Relaxed structures: I4/mmm TiAl3(112) on Fm-3m K2Se(110)

3 cells of TiAl3(112) on 2 of K2Se(110), with [1-10] along [1-10]; the film is strained by +0.7% and +0.1% in the plane and +0.0% along its normal. The learned potential PET-MAD placed the film on the substrate, for up to three pairs of terminations. DFT then relaxed up to 6 Å on each side of the interface, with the rest of the substrate held and the rest of the film rigid, and the same atoms of each slab alone.

The interface (54 Al, 28 K, 14 Se and 18 Ti atoms), relaxed in r2SCAN+rVV10:
114
Lattice="5.3996 0 0 0 15.2722 0 0 0 44.8" pbc="T T F"
K 2.695 1.771 7.141
K 2.695 5.866 7.137
K 2.695 9.407 7.141
K 2.695 13.502 7.137
Se 5.392 7.634 7.278
Se 5.392 15.27 7.278
Se 2.693 3.818 9.735
Se 2.693 11.454 9.735
K 5.395 1.921 9.85
K 5.396 5.715 9.854
K 5.395 9.557 9.85
K 5.396 13.352 9.854
Se 0 0 12.502
K 2.7 1.909 12.502
K 2.7 5.727 12.502
Se 0 7.636 12.502
K 2.7 9.545 12.502
K 2.7 13.363 12.502
K 0 1.909 15.201
Se 2.7 3.818 15.201
K 0 5.727 15.201
K 0 9.545 15.201
Se 2.7 11.454 15.201
K 0 13.363 15.201
Se 0 0 17.901
K 2.7 1.909 17.901
K 2.7 5.727 17.901
Se 0 7.636 17.901
K 2.7 9.545 17.901
K 2.7 13.363 17.901
Se 2.702 3.786 20.451
K 0.002 5.627 20.523
K 0.003 1.948 20.558
Se 2.7 11.441 20.635
K 0 9.476 20.715
K 0.001 13.364 20.676
K 2.706 2.089 23.16
K 2.699 5.454 23.226
K 2.697 9.24 23.26
K 2.703 13.493 23.269
Se 0 7.131 23.37
Se 0.005 0.391 23.496
Ti 0.006 1.212 26.031
Ti 0.004 6.47 25.965
Al 2.705 11.499 26.133
Al 1.31 3.894 26.219
Al 4.101 3.894 26.22
Al 2.706 1.563 26.348
Al 2.704 6.73 26.318
Al 1.31 9.072 26.33
Al 4.1 9.072 26.328
Ti 0.005 11.454 26.344
Al 1.309 13.922 26.366
Al 4.102 13.922 26.366
Al 1.334 2.425 28.523
Al 4.075 2.425 28.524
Ti 2.705 4.947 28.47
Al 0.006 4.986 28.471
Al 1.34 7.502 28.536
Al 4.069 7.503 28.536
Ti 2.705 15.118 28.455
Al 0.006 15.153 28.516
Al 0.005 10.043 28.59
Ti 2.705 10.037 28.552
Al 1.35 12.542 28.567
Al 4.059 12.542 28.567
Al 1.36 0.937 30.804
Al 4.055 0.935 30.803
Ti 0.005 3.481 30.802
Al 2.702 3.483 30.801
Al 1.36 6.028 30.804
Al 4.055 6.026 30.803
Ti 0.005 8.571 30.802
Al 2.702 8.574 30.801
Al 1.36 11.119 30.804
Al 4.055 11.117 30.803
Ti 0.005 13.662 30.802
Al 2.702 13.664 30.801
Al 0.002 2.032 33.083
Ti 2.705 2.03 33.084
Al 1.355 4.575 33.085
Al 4.06 4.577 33.086
Al 0.002 7.123 33.083
Ti 2.705 7.121 33.084
Al 1.355 9.666 33.085
Al 4.06 9.668 33.086
Al 0.002 12.214 33.083
Ti 2.705 12.212 33.084
Al 1.355 14.757 33.085
Al 4.06 14.759 33.086
Al 2.707 0.592 35.323
Al 2.707 5.683 35.323
Al 2.707 10.773 35.323
Ti 0.009 0.563 35.396
Al 1.361 3.118 35.361
Al 4.054 3.117 35.363
Ti 0.009 5.654 35.396
Al 1.361 8.209 35.361
Al 4.054 8.208 35.363
Ti 0.009 10.745 35.396
Al 1.361 13.299 35.361
Al 4.054 13.299 35.363
Al 1.396 1.621 37.629
Al 4.021 1.619 37.632
Ti 2.708 4.234 37.575
Al 1.396 6.712 37.629
Al 4.021 6.71 37.632
Ti 2.708 9.325 37.575
Al 1.396 11.803 37.629
Al 4.021 11.801 37.632
Ti 2.708 14.415 37.575
Al 0.01 4.027 37.679
Al 0.01 9.118 37.679
Al 0.01 14.209 37.679

The strained slab of I4/mmm TiAl3(112) alone (54 Al and 18 Ti atoms), relaxed in r2SCAN+rVV10:
72
Lattice="5.3996 0 0 0 15.2722 0 0 0 25.6" pbc="T T F"
Al 2.707 1.462 7.013
Al 2.707 6.553 7.013
Al 2.707 11.646 7.014
Al 1.313 3.863 7.106
Al 4.1 3.864 7.107
Al 1.313 8.953 7.107
Al 4.1 8.954 7.107
Al 1.313 14.045 7.106
Al 4.1 14.045 7.106
Ti 0.007 1.274 7.182
Ti 0.007 6.365 7.182
Ti 0.007 11.456 7.182
Ti 2.706 4.947 9.328
Ti 2.706 10.038 9.327
Ti 2.706 15.129 9.327
Al 1.347 2.391 9.376
Al 4.064 2.391 9.376
Al 0.007 4.92 9.411
Al 1.347 7.482 9.376
Al 4.065 7.482 9.376
Al 0.007 10.011 9.411
Al 1.347 12.573 9.376
Al 4.065 12.573 9.376
Al 0.006 15.102 9.411
Al 1.361 0.938 11.661
Al 4.056 0.936 11.66
Ti 0.006 3.481 11.659
Al 2.702 3.483 11.658
Al 1.361 6.028 11.661
Al 4.056 6.027 11.66
Ti 0.006 8.572 11.659
Al 2.702 8.574 11.658
Al 1.361 11.119 11.661
Al 4.056 11.117 11.66
Ti 0.006 13.662 11.659
Al 2.702 13.665 11.658
Al 0.003 2.033 13.94
Ti 2.706 2.03 13.941
Al 1.356 4.576 13.942
Al 4.061 4.578 13.943
Al 0.003 7.123 13.94
Ti 2.706 7.121 13.941
Al 1.356 9.667 13.942
Al 4.061 9.668 13.943
Al 0.003 12.214 13.94
Ti 2.706 12.212 13.941
Al 1.356 14.757 13.942
Al 4.061 14.759 13.943
Al 2.708 0.592 16.18
Al 1.361 3.118 16.218
Al 4.054 3.118 16.22
Al 2.708 5.683 16.18
Al 1.361 8.209 16.218
Al 4.054 8.208 16.22
Al 2.708 10.774 16.18
Al 1.361 13.3 16.218
Al 4.054 13.299 16.22
Ti 0.01 0.564 16.253
Ti 0.01 5.654 16.253
Ti 0.01 10.745 16.253
Ti 2.708 4.234 18.432
Ti 2.708 9.325 18.432
Ti 2.708 14.416 18.432
Al 1.397 1.622 18.486
Al 4.022 1.62 18.489
Al 0.011 4.028 18.536
Al 1.397 6.713 18.486
Al 4.022 6.711 18.489
Al 0.011 9.118 18.536
Al 1.397 11.803 18.486
Al 4.022 11.801 18.489
Al 0.011 14.209 18.536
